Relaxed surfaces of Pt3Ni5 (Immm)

Miller indices refer to the conventional cell with roughly a = 3.6 Å, b = 14.9 Å, c = 3.7 Å. A slab's termination, or an adsorbate's site, needn't be the most stable one. Unless it was free, the lattice is the bulk crystal's, which may come from another functional.

A (141) slab (20 Ni and 12 Pt atoms, net moment 20.4 μB), relaxed in RPBE:
32
Lattice="5.2829 0 0 2.4589 9.2061 0 0 0 20.7968" pbc="T T F"
Pt 3.827 6.824 7.128
Pt 7.718 9.188 7.146
Ni 2.646 0.015 7.192
Ni 1.287 2.35 7.238
Pt 3.906 2.338 7.201
Ni 2.572 4.561 7.213
Ni 5.215 4.575 7.222
Ni 6.478 6.879 7.176
Ni 2.649 3.092 9.336
Ni 5.29 3.071 9.315
Ni 3.925 5.338 9.292
Pt 6.565 5.325 9.285
Ni 2.551 7.699 9.319
Pt 5.193 7.694 9.327
Pt 1.366 0.848 9.373
Ni 4.011 0.841 9.368
Ni 1.363 3.823 11.429
Pt 4.008 3.816 11.423
Ni 2.725 1.572 11.461
Ni 5.367 1.593 11.482
Pt 2.64 6.177 11.469
Ni 5.282 6.171 11.477
Ni 3.908 8.532 11.505
Pt 6.551 8.545 11.512
Ni 0.16 0.089 13.575
Ni 2.802 0.103 13.583
Pt 1.468 2.326 13.596
Ni 4.087 2.315 13.559
Ni 2.728 4.649 13.605
Ni 6.638 6.991 13.62
Pt 5.398 4.682 13.65
Pt 4.006 7.047 13.669

A (141) slab with H added as an adsorbate (1 H, 40 Ni and 24 Pt atoms, net moment 40.3 μB), relaxed in RPBE with the first 32 atoms held:
65
Lattice="-2.824 9.2061 0 -10.5657 0 0 0 0 20.7968" pbc="T T F"
Ni -7.92 0.015 5.942
Ni -2.637 0.015 5.942
Pt -12.021 6.824 5.878
Pt -6.739 6.824 5.878
Ni -9.371 6.879 5.926
Ni -4.088 6.879 5.926
Pt -8.131 9.188 5.896
Pt -2.848 9.188 5.896
Ni -9.279 2.35 5.988
Pt -6.66 2.338 5.951
Ni -3.996 2.35 5.988
Pt -1.377 2.338 5.951
Ni -10.634 4.575 5.972
Ni -7.994 4.561 5.963
Ni -5.351 4.575 5.972
Ni -2.711 4.561 5.963
Ni -11.924 5.338 8.042
Pt -9.284 5.325 8.035
Ni -6.641 5.338 8.042
Pt -4.001 5.325 8.035
Pt -9.2 0.848 8.123
Ni -6.555 0.841 8.118
Pt -3.917 0.848 8.123
Ni -1.272 0.841 8.118
Ni -10.559 3.071 8.065
Ni -7.917 3.092 8.086
Ni -5.276 3.071 8.065
Ni -2.634 3.092 8.086
Pt -10.656 7.694 8.077
Ni -8.014 7.699 8.069
Pt -5.373 7.694 8.077
Ni -2.731 7.699 8.069
Ni -10.48 1.591 10.23
Ni -7.841 1.57 10.207
Ni -5.201 1.592 10.227
Ni -2.561 1.568 10.21
Ni -9.205 3.821 10.176
Pt -6.56 3.816 10.171
Ni -3.92 3.821 10.176
Pt -1.277 3.807 10.179
Ni -10.569 6.168 10.227
Pt -7.925 6.179 10.216
Ni -5.285 6.171 10.225
Pt -2.64 6.174 10.217
Ni -11.946 8.537 10.262
Pt -9.298 8.544 10.262
Ni -6.651 8.538 10.26
Pt -4.014 8.543 10.26
Ni -7.768 0.099 12.331
Ni -5.127 0.088 12.323
Pt -9.077 2.333 12.341
Ni -6.478 2.31 12.304
Pt -3.835 2.331 12.339
Ni -1.197 2.318 12.336
Ni -10.408 0.085 12.36
Ni -2.487 0.093 12.365
Ni -2.559 4.645 12.353
Pt -10.452 4.676 12.398
Ni -7.842 4.653 12.353
Pt -5.174 4.682 12.399
Pt -11.843 7.042 12.414
Ni -9.212 6.988 12.368
Pt -6.562 7.043 12.414
Ni -3.925 6.967 12.364
H -1.18 0.831 13.173

A (141) slab with H added as an adsorbate (1 H, 40 Ni and 24 Pt atoms, net moment 40.7 μB), relaxed in RPBE with the first 32 atoms held:
65
Lattice="-2.824 9.2061 0 -10.5657 0 0 0 0 20.7968" pbc="T T F"
Ni -7.92 0.015 5.942
Ni -2.637 0.015 5.942
Pt -12.021 6.824 5.878
Pt -6.739 6.824 5.878
Ni -9.371 6.879 5.926
Ni -4.088 6.879 5.926
Pt -8.131 9.188 5.896
Pt -2.848 9.188 5.896
Ni -9.279 2.35 5.988
Pt -6.66 2.338 5.951
Ni -3.996 2.35 5.988
Pt -1.377 2.338 5.951
Ni -10.634 4.575 5.972
Ni -7.994 4.561 5.963
Ni -5.351 4.575 5.972
Ni -2.711 4.561 5.963
Ni -11.924 5.338 8.042
Pt -9.284 5.325 8.035
Ni -6.641 5.338 8.042
Pt -4.001 5.325 8.035
Pt -9.2 0.848 8.123
Ni -6.555 0.841 8.118
Pt -3.917 0.848 8.123
Ni -1.272 0.841 8.118
Ni -10.559 3.071 8.065
Ni -7.917 3.092 8.086
Ni -5.276 3.071 8.065
Ni -2.634 3.092 8.086
Pt -10.656 7.694 8.077
Ni -8.014 7.699 8.069
Pt -5.373 7.694 8.077
Ni -2.731 7.699 8.069
Ni -10.484 1.592 10.231
Ni -7.838 1.57 10.209
Ni -5.192 1.599 10.235
Ni -2.569 1.573 10.215
Ni -9.204 3.821 10.176
Pt -6.558 3.815 10.168
Ni -3.92 3.817 10.184
Pt -1.278 3.808 10.18
Ni -10.566 6.167 10.226
Pt -7.923 6.177 10.216
Ni -5.283 6.17 10.224
Pt -2.641 6.175 10.216
Ni -11.939 8.532 10.253
Pt -9.292 8.546 10.259
Ni -6.654 8.535 10.256
Pt -4.016 8.547 10.263
Ni -10.376 0.075 12.318
Ni -7.757 0.101 12.332
Ni -5.136 0.081 12.32
Pt -9.091 2.324 12.341
Ni -6.474 2.318 12.302
Ni -1.167 2.306 12.338
Ni -2.46 0.078 12.362
Pt -3.821 2.335 12.41
Ni -7.839 4.648 12.351
Pt -10.446 4.678 12.398
Pt -5.172 4.676 12.39
Ni -2.557 4.677 12.352
Pt -11.834 7.041 12.414
Ni -9.206 6.989 12.368
Pt -6.557 7.042 12.414
Ni -3.925 6.987 12.367
H -2.494 1.563 13.299

A (141) slab with O added as an adsorbate (40 Ni, 1 O and 24 Pt atoms, net moment 40.1 μB), relaxed in RPBE with the first 32 atoms held:
65
Lattice="-2.824 9.2061 0 -10.5657 0 0 0 0 20.7968" pbc="T T F"
Ni -7.92 0.015 5.942
Ni -2.637 0.015 5.942
Pt -12.021 6.824 5.878
Pt -6.739 6.824 5.878
Ni -9.371 6.879 5.926
Ni -4.088 6.879 5.926
Pt -8.131 9.188 5.896
Pt -2.848 9.188 5.896
Ni -9.279 2.35 5.988
Pt -6.66 2.338 5.951
Ni -3.996 2.35 5.988
Pt -1.377 2.338 5.951
Ni -10.634 4.575 5.972
Ni -7.994 4.561 5.963
Ni -5.351 4.575 5.972
Ni -2.711 4.561 5.963
Ni -11.924 5.338 8.042
Pt -9.284 5.325 8.035
Ni -6.641 5.338 8.042
Pt -4.001 5.325 8.035
Pt -9.2 0.848 8.123
Ni -6.555 0.841 8.118
Pt -3.917 0.848 8.123
Ni -1.272 0.841 8.118
Ni -10.559 3.071 8.065
Ni -7.917 3.092 8.086
Ni -5.276 3.071 8.065
Ni -2.634 3.092 8.086
Pt -10.656 7.694 8.077
Ni -8.014 7.699 8.069
Pt -5.373 7.694 8.077
Ni -2.731 7.699 8.069
Ni -10.477 1.583 10.235
Ni -7.839 1.565 10.199
Ni -5.203 1.588 10.218
Ni -2.562 1.561 10.212
Ni -9.207 3.82 10.17
Pt -6.561 3.815 10.168
Ni -3.919 3.823 10.171
Pt -1.276 3.795 10.191
Ni -10.568 6.166 10.221
Pt -7.922 6.18 10.211
Ni -5.284 6.172 10.222
Pt -2.633 6.176 10.209
Ni -11.951 8.544 10.279
Pt -9.297 8.542 10.257
Ni -6.645 8.544 10.274
Pt -4.013 8.547 10.265
Ni -7.761 0.089 12.327
Ni -5.136 0.081 12.321
Ni -6.476 2.305 12.303
Pt -3.874 2.344 12.326
Pt -9.037 2.351 12.326
Ni -2.564 4.646 12.35
Ni -3.918 6.915 12.349
Ni -10.387 0.061 12.436
Ni -2.511 0.073 12.43
Ni -1.199 2.349 12.391
Pt -10.446 4.679 12.393
Ni -7.841 4.664 12.354
Pt -5.189 4.682 12.401
Pt -11.837 7.034 12.412
Ni -9.212 6.984 12.365
Pt -6.572 7.034 12.411
O -1.175 0.834 13.443

A (141) slab with O added as an adsorbate (40 Ni, 1 O and 24 Pt atoms, net moment 40.6 μB), relaxed in RPBE with the first 32 atoms held:
65
Lattice="-2.824 9.2061 0 -10.5657 0 0 0 0 20.7968" pbc="T T F"
Ni -7.92 0.015 5.942
Ni -2.637 0.015 5.942
Pt -12.021 6.824 5.878
Pt -6.739 6.824 5.878
Ni -9.371 6.879 5.926
Ni -4.088 6.879 5.926
Pt -8.131 9.188 5.896
Pt -2.848 9.188 5.896
Ni -9.279 2.35 5.988
Pt -6.66 2.338 5.951
Ni -3.996 2.35 5.988
Pt -1.377 2.338 5.951
Ni -10.634 4.575 5.972
Ni -7.994 4.561 5.963
Ni -5.351 4.575 5.972
Ni -2.711 4.561 5.963
Ni -11.924 5.338 8.042
Pt -9.284 5.325 8.035
Ni -6.641 5.338 8.042
Pt -4.001 5.325 8.035
Pt -9.2 0.848 8.123
Ni -6.555 0.841 8.118
Pt -3.917 0.848 8.123
Ni -1.272 0.841 8.118
Ni -10.559 3.071 8.065
Ni -7.917 3.092 8.086
Ni -5.276 3.071 8.065
Ni -2.634 3.092 8.086
Pt -10.656 7.694 8.077
Ni -8.014 7.699 8.069
Pt -5.373 7.694 8.077
Ni -2.731 7.699 8.069
Ni -10.478 1.584 10.241
Ni -7.836 1.565 10.205
Ni -5.198 1.589 10.226
Ni -2.555 1.561 10.223
Ni -9.201 3.812 10.171
Pt -6.554 3.814 10.17
Ni -3.916 3.819 10.175
Pt -1.278 3.816 10.163
Ni -10.571 6.165 10.212
Pt -7.922 6.173 10.203
Ni -5.282 6.179 10.232
Pt -2.656 6.184 10.239
Pt -4.012 8.55 10.241
Ni -11.949 8.541 10.275
Pt -9.295 8.539 10.26
Ni -6.646 8.543 10.273
Ni -7.749 0.096 12.333
Ni -5.126 0.092 12.323
Pt -9.082 2.316 12.336
Ni -6.473 2.312 12.305
Pt -3.823 2.321 12.34
Ni -1.201 2.373 12.298
Ni -7.829 4.634 12.349
Ni -10.389 0.092 12.443
Ni -2.546 4.638 12.356
Pt -10.432 4.662 12.391
Pt -5.157 4.682 12.39
Pt -11.78 7.011 12.399
Ni -9.199 6.976 12.365
Pt -6.611 7.009 12.403
Ni -2.477 0.1 12.451
Ni -3.918 6.988 12.492
O -3.968 8.547 13.506
